Relaxed structures: Pm-3m TbZn(100) on P63mc AlN(10-10)

6 cells of TbZn(100) on 5 of AlN(10-10), with [011] along [0001]; the film is strained by +3.1% and −0.9% in the plane and −0.9% along its normal. The learned potential PET-MAD placed the film on the substrate, for up to three pairs of terminations. DFT then relaxed up to 6 Å on each side of the interface, with the rest of the substrate held and the rest of the film rigid, and the same atoms of each slab alone.

The interface (70 Al, 70 N, 24 Tb and 24 Zn atoms), relaxed in r2SCAN+rVV10:
188
Lattice="0 4.9718 0 -15.5079 0 0 0 0 44.8" pbc="T T F"
N -12.408 3.088 6.776
N -9.306 3.088 6.776
N -6.205 3.088 6.776
N -3.103 3.088 6.776
N -0.002 3.088 6.776
Al -12.409 4.838 6.972
Al -9.308 4.838 6.972
Al -6.206 4.838 6.972
Al -3.104 4.838 6.972
Al -0.003 4.838 6.972
Al -13.958 2.504 7.542
Al -10.856 2.504 7.542
Al -7.755 2.504 7.542
Al -4.653 2.504 7.542
Al -1.552 2.504 7.542
N -13.96 0.605 7.605
N -10.858 0.605 7.605
N -7.757 0.605 7.605
N -4.655 0.605 7.605
N -1.553 0.605 7.605
N -13.958 3.065 9.415
N -10.857 3.065 9.415
N -7.755 3.065 9.415
N -4.654 3.065 9.415
N -1.552 3.065 9.415
Al -13.958 4.949 9.451
Al -10.857 4.949 9.451
Al -7.755 4.949 9.451
Al -4.654 4.949 9.451
Al -1.552 4.949 9.451
N -12.408 0.586 10.302
N -9.306 0.586 10.302
N -6.205 0.586 10.302
N -3.103 0.586 10.302
N -0.002 0.586 10.302
Al -12.407 2.49 10.298
Al -9.306 2.49 10.298
Al -6.204 2.49 10.298
Al -3.103 2.49 10.298
Al -0.001 2.49 10.298
N -12.406 3.066 12.096
N -9.305 3.066 12.096
N -6.203 3.066 12.096
N -3.102 3.066 12.096
N 0 3.066 12.096
Al -12.406 4.963 12.096
Al -9.305 4.963 12.096
Al -6.203 4.963 12.096
Al -3.102 4.963 12.096
Al 0 4.963 12.096
N -13.957 0.58 12.992
N -10.855 0.58 12.992
N -7.754 0.58 12.992
N -4.652 0.58 12.992
N -1.551 0.58 12.992
Al -13.957 2.478 12.992
Al -10.855 2.478 12.992
Al -7.754 2.478 12.992
Al -4.652 2.478 12.992
Al -1.551 2.478 12.992
N -13.957 3.066 14.782
N -10.855 3.066 14.782
N -7.754 3.066 14.782
N -4.652 3.066 14.782
N -1.551 3.066 14.782
Al -13.957 4.963 14.782
Al -10.855 4.963 14.782
Al -7.754 4.963 14.782
Al -4.652 4.963 14.782
Al -1.551 4.963 14.782
N -12.406 0.58 15.678
N -9.305 0.58 15.678
N -6.203 0.58 15.678
N -3.102 0.58 15.678
N 0 0.58 15.678
Al -12.406 2.478 15.678
Al -9.305 2.478 15.678
Al -6.203 2.478 15.678
Al -3.102 2.478 15.678
Al 0 2.478 15.678
N -12.406 3.066 17.468
N -9.305 3.066 17.468
N -6.203 3.066 17.468
N -3.102 3.066 17.468
N 0 3.066 17.468
Al -12.406 4.963 17.468
Al -9.305 4.963 17.468
Al -6.203 4.963 17.468
Al -3.102 4.963 17.468
Al 0 4.963 17.468
N -13.957 0.58 18.364
N -10.855 0.58 18.364
N -7.754 0.58 18.364
N -4.652 0.58 18.364
N -1.551 0.58 18.364
Al -13.957 2.478 18.364
Al -10.855 2.478 18.364
Al -7.754 2.478 18.364
Al -4.652 2.478 18.364
Al -1.551 2.478 18.364
N -4.65 3.068 20.147
N -1.554 3.068 20.147
Al -10.855 0.005 20.162
N -13.954 3.064 20.151
N -10.855 3.079 20.163
N -7.757 3.064 20.151
Al -13.961 4.961 20.165
Al -7.75 4.961 20.165
Al -4.659 4.963 20.155
Al -1.544 4.963 20.155
N -3.102 0.605 21.037
Al -6.2 2.451 21.029
Al -3.102 2.499 21.039
Al -0.003 2.451 21.029
N -12.405 0.598 21.066
N -9.306 0.598 21.066
N -6.2 0.558 21.065
N -0.003 0.558 21.065
Al -12.409 2.496 21.06
Al -9.302 2.496 21.06
Al -3.102 0.066 22.821
N -6.191 3.016 22.795
N -0.012 3.015 22.794
N -3.102 3.127 22.844
Al -12.401 0.036 22.861
Al -9.309 0.036 22.861
N -12.421 3.094 22.864
N -9.29 3.094 22.865
Al -6.187 4.9 22.881
Al -0.017 4.9 22.881
Al -13.98 2.399 23.721
Al -7.731 2.399 23.721
Al -4.638 2.473 23.719
Al -1.565 2.473 23.719
N -13.992 0.508 23.804
N -7.72 0.509 23.804
N -4.646 0.559 23.809
N -1.557 0.559 23.809
Al -10.856 2.499 23.773
N -10.855 0.576 23.869
Tb -3.102 4.287 25.637
Tb -12.844 4.229 25.687
Tb -8.871 4.229 25.685
Tb -6.035 1.189 25.845
Tb -0.169 1.19 25.844
Tb -10.858 1.593 26.512
Zn -3.104 1.71 27.491
Zn -5.663 3.792 27.573
Zn -0.54 3.793 27.573
Zn -13.464 1.613 27.764
Zn -8.252 1.612 27.762
Zn -10.856 4.037 28.032
Tb -13.545 4.048 29.343
Tb -8.167 4.048 29.343
Tb -3.103 4.056 29.346
Tb -5.601 1.475 29.416
Tb -0.606 1.475 29.415
Tb -10.857 1.562 29.635
Zn -13.442 1.534 31.15
Zn -8.272 1.534 31.15
Zn -3.103 1.534 31.15
Zn -10.857 4.019 31.15
Zn -5.688 4.019 31.15
Zn -0.518 4.019 31.15
Tb -10.857 1.534 32.907
Tb -5.688 1.534 32.907
Tb -0.518 1.534 32.907
Tb -13.442 4.019 32.907
Tb -8.272 4.019 32.907
Tb -3.103 4.019 32.907
Zn -13.437 1.535 34.653
Zn -8.268 1.535 34.653
Zn -3.099 1.535 34.653
Zn -10.853 4.021 34.653
Zn -5.683 4.021 34.653
Zn -0.514 4.021 34.653
Tb -10.858 1.529 36.435
Tb -5.689 1.529 36.435
Tb -0.519 1.529 36.435
Tb -13.442 4.015 36.435
Tb -8.273 4.015 36.435
Tb -3.104 4.015 36.435
Zn -13.44 1.529 38.007
Zn -8.271 1.529 38.007
Zn -3.102 1.529 38.007
Zn -10.855 4.015 38.007
Zn -5.686 4.015 38.007
Zn -0.517 4.015 38.007

The strained slab of Pm-3m TbZn(100) alone (24 Tb and 24 Zn atoms), relaxed in r2SCAN+rVV10:
48
Lattice="0 4.9718 0 -15.5079 0 0 0 0 25.6" pbc="T T F"
Tb -10.856 1.526 6.863
Tb -5.687 1.526 6.867
Tb -0.519 1.527 6.865
Tb -13.443 4.012 6.865
Tb -8.27 4.012 6.866
Tb -3.104 4.012 6.866
Zn -13.441 1.526 8.454
Zn -8.273 1.526 8.455
Zn -3.102 1.526 8.457
Zn -10.856 4.012 8.452
Zn -5.687 4.012 8.458
Zn -0.518 4.012 8.455
Tb -10.858 1.526 10.244
Tb -5.689 1.526 10.246
Tb -0.517 1.527 10.245
Tb -13.441 4.012 10.245
Tb -8.274 4.012 10.246
Tb -3.102 4.012 10.246
Zn -13.443 1.527 11.975
Zn -8.273 1.527 11.975
Zn -3.104 1.527 11.975
Zn -10.858 4.012 11.975
Zn -5.689 4.012 11.975
Zn -0.519 4.012 11.975
Tb -10.858 1.527 13.732
Tb -5.689 1.527 13.732
Tb -0.519 1.527 13.732
Tb -13.443 4.012 13.732
Tb -8.273 4.012 13.732
Tb -3.104 4.012 13.732
Zn -13.438 1.528 15.477
Zn -8.269 1.528 15.477
Zn -3.1 1.528 15.477
Zn -10.854 4.013 15.477
Zn -5.684 4.013 15.477
Zn -0.515 4.013 15.477
Tb -10.859 1.522 17.259
Tb -5.69 1.522 17.259
Tb -0.52 1.522 17.259
Tb -13.444 4.008 17.259
Tb -8.274 4.008 17.259
Tb -3.105 4.008 17.259
Zn -13.441 1.522 18.831
Zn -8.272 1.522 18.831
Zn -3.103 1.522 18.831
Zn -10.857 4.008 18.831
Zn -5.687 4.008 18.831
Zn -0.518 4.008 18.831

The interface (70 Al, 70 N, 24 Tb and 24 Zn atoms), relaxed in r2SCAN+rVV10:
188
Lattice="0 4.9718 0 -15.5079 0 0 0 0 44.8" pbc="T T F"
N -12.408 3.088 7.018
N -9.306 3.088 7.018
N -6.205 3.088 7.018
N -3.103 3.088 7.018
N -0.002 3.088 7.018
Al -12.409 4.838 7.214
Al -9.308 4.838 7.214
Al -6.206 4.838 7.214
Al -3.104 4.838 7.214
Al -0.003 4.838 7.214
N -13.96 0.605 7.847
N -10.858 0.605 7.847
N -7.757 0.605 7.847
N -4.655 0.605 7.847
N -1.553 0.605 7.847
Al -13.958 2.504 7.784
Al -10.856 2.504 7.784
Al -7.755 2.504 7.784
Al -4.653 2.504 7.784
Al -1.552 2.504 7.784
N -13.958 3.065 9.657
N -10.857 3.065 9.657
N -7.755 3.065 9.657
N -4.654 3.065 9.657
N -1.552 3.065 9.657
Al -13.958 4.949 9.693
Al -10.857 4.949 9.693
Al -7.755 4.949 9.693
Al -4.654 4.949 9.693
Al -1.552 4.949 9.693
N -12.408 0.586 10.543
N -9.306 0.586 10.543
N -6.205 0.586 10.543
N -3.103 0.586 10.543
N -0.002 0.586 10.543
Al -12.407 2.49 10.54
Al -9.306 2.49 10.54
Al -6.204 2.49 10.54
Al -3.103 2.49 10.54
Al -0.001 2.49 10.54
N -12.406 3.066 12.338
N -9.305 3.066 12.338
N -6.203 3.066 12.338
N -3.102 3.066 12.338
N 0 3.066 12.338
Al -12.406 4.963 12.338
Al -9.305 4.963 12.338
Al -6.203 4.963 12.338
Al -3.102 4.963 12.338
Al 0 4.963 12.338
N -13.957 0.58 13.233
N -10.855 0.58 13.233
N -7.754 0.58 13.233
N -4.652 0.58 13.233
N -1.551 0.58 13.233
Al -13.957 2.478 13.233
Al -10.855 2.478 13.233
Al -7.754 2.478 13.233
Al -4.652 2.478 13.233
Al -1.551 2.478 13.233
N -13.957 3.066 15.024
N -10.855 3.066 15.024
N -7.754 3.066 15.024
N -4.652 3.066 15.024
N -1.551 3.066 15.024
Al -13.957 4.963 15.024
Al -10.855 4.963 15.024
Al -7.754 4.963 15.024
Al -4.652 4.963 15.024
Al -1.551 4.963 15.024
N -12.406 0.58 15.919
N -9.305 0.58 15.919
N -6.203 0.58 15.919
N -3.102 0.58 15.919
N 0 0.58 15.919
Al -12.406 2.478 15.919
Al -9.305 2.478 15.919
Al -6.203 2.478 15.919
Al -3.102 2.478 15.919
Al 0 2.478 15.919
N -12.406 3.066 17.71
N -9.305 3.066 17.71
N -6.203 3.066 17.71
N -3.102 3.066 17.71
N 0 3.066 17.71
Al -12.406 4.963 17.71
Al -9.305 4.963 17.71
Al -6.203 4.963 17.71
Al -3.102 4.963 17.71
Al 0 4.963 17.71
N -13.957 0.58 18.605
N -10.855 0.58 18.605
N -7.754 0.58 18.605
N -4.652 0.58 18.605
N -1.551 0.58 18.605
Al -13.957 2.478 18.605
Al -10.855 2.478 18.605
Al -7.754 2.478 18.605
Al -4.652 2.478 18.605
Al -1.551 2.478 18.605
N -13.955 3.071 20.395
N -10.859 3.071 20.397
N -7.76 3.068 20.4
N -4.652 3.058 20.399
N -1.548 3.065 20.4
Al -13.964 4.967 20.391
Al -10.852 4.967 20.39
Al -7.761 4.97 20.411
Al -4.653 4.956 20.394
Al -1.551 4.968 20.415
N -15.497 0.588 21.301
N -12.407 0.587 21.257
N -9.322 0.591 21.3
N -6.193 0.574 21.286
N -3.117 0.568 21.3
Al -15.501 2.481 21.288
Al -12.408 2.477 21.289
Al -9.312 2.484 21.295
Al -6.209 2.467 21.286
Al -3.098 2.462 21.288
Al -12.409 4.962 23.024
Al -15.476 0.029 23.127
Al -9.345 0.033 23.125
N -15.487 3.108 23.08
N -12.411 3.087 23.089
N -9.324 3.11 23.091
N -6.199 3.063 23.084
N -3.102 3.053 23.089
Al -3.125 4.942 23.116
Al -6.199 4.958 23.091
N -7.754 0.654 23.841
N -1.565 0.637 23.855
Al -4.643 2.361 23.941
Al -1.526 2.49 23.942
N -13.901 0.623 23.966
N -10.919 0.617 23.977
Al -13.957 2.488 24
Al -10.867 2.479 23.992
Al -7.768 2.499 23.968
N -4.668 0.507 24.057
Zn -12.44 0.721 25.521
Zn -4.991 3.987 25.73
Zn -7.529 0.439 25.79
Zn -1.783 0.617 25.821
Zn -15.373 3.464 26.024
Zn -9.571 3.516 26.001
Tb -4.725 1.299 27.143
Tb -14.81 1.008 27.284
Tb -10.077 1.04 27.269
Tb -12.47 3.33 27.375
Tb -2.254 3.342 27.469
Tb -7.25 3.329 27.581
Zn -15.104 3.512 29.045
Zn -9.923 3.511 29.095
Zn -7.306 0.885 29.238
Zn -2.133 0.888 29.176
Zn -4.729 3.579 29.175
Zn -12.46 0.925 29.278
Tb -15.069 0.968 30.881
Tb -9.9 0.968 30.881
Tb -4.73 0.968 30.881
Tb -12.484 3.454 30.881
Tb -7.315 3.454 30.881
Tb -2.146 3.454 30.881
Zn -12.484 0.968 32.638
Zn -7.315 0.968 32.638
Zn -2.146 0.968 32.638
Zn -15.069 3.454 32.638
Zn -9.9 3.454 32.638
Zn -4.73 3.454 32.638
Tb -15.066 0.967 34.388
Tb -9.897 0.967 34.388
Tb -4.728 0.967 34.388
Tb -12.482 3.453 34.388
Tb -7.312 3.453 34.388
Tb -2.143 3.453 34.388
Zn -12.483 0.967 36.217
Zn -7.313 0.967 36.217
Zn -2.144 0.967 36.217
Zn -15.067 3.453 36.217
Zn -9.898 3.453 36.217
Zn -4.729 3.453 36.217
Tb -15.068 0.963 37.831
Tb -9.899 0.963 37.831
Tb -4.73 0.963 37.831
Tb -12.483 3.449 37.831
Tb -7.314 3.449 37.831
Tb -2.145 3.449 37.831

The strained slab of Pm-3m TbZn(100) alone (24 Tb and 24 Zn atoms), relaxed in r2SCAN+rVV10:
48
Lattice="0 4.9718 0 -15.5079 0 0 0 0 25.6" pbc="T T F"
Zn -7.353 0.948 6.717
Zn -12.524 0.951 6.715
Zn -2.174 0.95 6.717
Zn -15.095 3.44 6.719
Zn -9.915 3.44 6.716
Zn -4.758 3.441 6.714
Tb -15.1 0.953 8.347
Tb -9.932 0.953 8.345
Tb -4.761 0.952 8.344
Tb -12.511 3.438 8.344
Tb -7.342 3.436 8.345
Tb -2.177 3.437 8.346
Zn -12.515 0.953 10.141
Zn -7.346 0.952 10.14
Zn -2.178 0.952 10.141
Zn -15.094 3.439 10.14
Zn -9.926 3.439 10.141
Zn -4.757 3.44 10.141
Tb -15.098 0.953 11.883
Tb -9.929 0.953 11.883
Tb -4.76 0.953 11.883
Tb -12.514 3.439 11.883
Tb -7.344 3.439 11.883
Tb -2.175 3.439 11.883
Zn -12.514 0.953 13.64
Zn -7.344 0.953 13.64
Zn -2.175 0.953 13.64
Zn -15.098 3.439 13.64
Zn -9.929 3.439 13.64
Zn -4.76 3.439 13.64
Tb -15.096 0.951 15.39
Tb -9.927 0.951 15.39
Tb -4.757 0.951 15.39
Tb -12.511 3.437 15.39
Tb -7.342 3.437 15.39
Tb -2.173 3.437 15.39
Zn -12.512 0.952 17.219
Zn -7.343 0.952 17.219
Zn -2.174 0.952 17.219
Zn -15.097 3.438 17.219
Zn -9.927 3.438 17.219
Zn -4.758 3.438 17.219
Tb -15.098 0.947 18.832
Tb -9.928 0.947 18.832
Tb -4.759 0.947 18.832
Tb -12.513 3.433 18.832
Tb -7.344 3.433 18.832
Tb -2.174 3.433 18.832
